Relaxed point defects in Mg3BN3 (P63/mmc)

Each is one defect in a periodic cell, named by the atoms that it adds and removes. Nearby atoms may have rearranged, and its site needn't be the most stable one. Unless it was free, the lattice is the bulk crystal's, which may come from another functional.

One N vacancy (B18Mg54N53), relaxed in r2SCAN:
125
Lattice="-10.6048 0 0 5.3024 -9.184 0 0 0 16.0057" pbc="T T T"
B -3.527 -6.118 0.016
B 0 -6.124 0.006
B 3.527 -6.118 0.016
B -8.836 -3.06 0.006
B -5.302 -3.06 0.001
B -1.769 -3.06 0.006
B -7.069 -0.001 0.001
B -3.536 -0.001 0.001
B 0 -0.009 0.016
N 0 -6.125 1.349
N -8.835 -3.06 1.349
N -5.302 -3.06 1.343
N -1.77 -3.06 1.349
N -7.069 -0.001 1.343
N -3.536 -0.001 1.343
N -3.533 -6.121 1.363
N 3.533 -6.121 1.363
N 0 -0.002 1.363
Mg -5.302 -7.143 1.815
Mg -1.755 -7.154 1.95
Mg 1.755 -7.154 1.95
Mg -7.067 -4.066 1.95
Mg -3.538 -4.066 1.95
Mg -8.822 -1.026 1.95
Mg -1.783 -1.026 1.95
Mg 0 -4.082 1.953
Mg -5.302 -1.02 1.951
N -1.772 -7.15 4.001
N 1.772 -7.15 4.001
Mg -3.481 -6.091 4.001
Mg 0 -6.118 4.001
Mg 3.481 -6.091 4.001
N -7.062 -4.082 4.001
N -3.543 -4.082 4.001
N 0 -4.082 4.001
Mg -5.302 -3.052 4.001
Mg -1.764 -3.064 4.001
Mg 1.764 -3.064 4.001
N -8.833 -1.013 4.001
N -5.302 -1.02 4.001
N -1.771 -1.013 4.001
Mg 0 -0.063 4.001
Mg -7.062 -0.004 4.001
Mg -3.543 -0.004 4.001
Mg 0 -4.082 6.049
Mg -1.755 -7.154 6.053
Mg 1.755 -7.154 6.053
Mg -7.067 -4.066 6.053
Mg -3.538 -4.066 6.053
Mg -8.822 -1.026 6.053
Mg -5.302 -1.02 6.051
Mg -1.783 -1.026 6.053
Mg -5.302 -7.143 6.188
N -3.533 -6.121 6.639
N 3.533 -6.121 6.639
N 0 -0.002 6.639
N 0 -6.125 6.654
N -8.835 -3.06 6.654
N -5.302 -3.06 6.66
N -1.77 -3.06 6.654
N -7.069 -0.001 6.66
N -3.536 -0.001 6.66
B -3.527 -6.118 7.987
B 0 -6.124 7.997
B 3.527 -6.118 7.987
B -8.836 -3.06 7.997
B -5.302 -3.06 8.002
B -1.769 -3.06 7.997
B -7.069 -0.001 8.002
B -3.536 -0.001 8.002
B 0 -0.009 7.987
N -3.534 -6.122 9.322
N 0 -6.122 9.335
N 3.534 -6.122 9.322
N -5.302 -3.061 9.34
N -1.767 -3.062 9.335
N 1.767 -3.062 9.335
N -7.07 0 9.34
N -3.535 0 9.34
N 0 -0.001 9.322
Mg -3.533 -8.165 9.96
Mg 0 -8.163 9.962
Mg 3.533 -8.165 9.96
Mg -5.302 -5.099 9.96
Mg -1.764 -5.1 9.96
Mg 1.764 -5.1 9.96
Mg -7.07 -2.041 9.962
Mg -3.535 -2.041 9.962
Mg 0 -2.045 9.96
N -3.537 -8.163 12.004
N 0 -8.163 12.004
N 3.537 -8.163 12.004
Mg -3.535 -6.122 12.004
Mg 0 -6.124 12.004
Mg 3.535 -6.122 12.004
N -5.302 -5.104 12.004
N -1.768 -5.103 12.004
N 1.768 -5.103 12.004
Mg -8.836 -3.061 12.004
Mg -5.302 -3.06 12.004
Mg -1.768 -3.061 12.004
N -7.07 -2.041 12.004
N -3.534 -2.041 12.004
N 0 -2.04 12.004
Mg -7.069 -0.001 12.004
Mg -3.536 -0.001 12.004
Mg 0 0 12.004
Mg -3.533 -8.165 14.049
Mg 0 -8.163 14.046
Mg 3.533 -8.165 14.049
Mg -5.302 -5.099 14.049
Mg -1.764 -5.1 14.048
Mg 1.764 -5.1 14.048
Mg -7.07 -2.041 14.046
Mg -3.535 -2.041 14.046
Mg 0 -2.045 14.048
N -3.534 -6.122 14.686
N 0 -6.122 14.674
N 3.534 -6.122 14.686
N -5.302 -3.061 14.669
N -1.767 -3.062 14.674
N 1.767 -3.062 14.674
N -7.07 0 14.669
N -3.535 0 14.669
N 0 -0.001 14.686
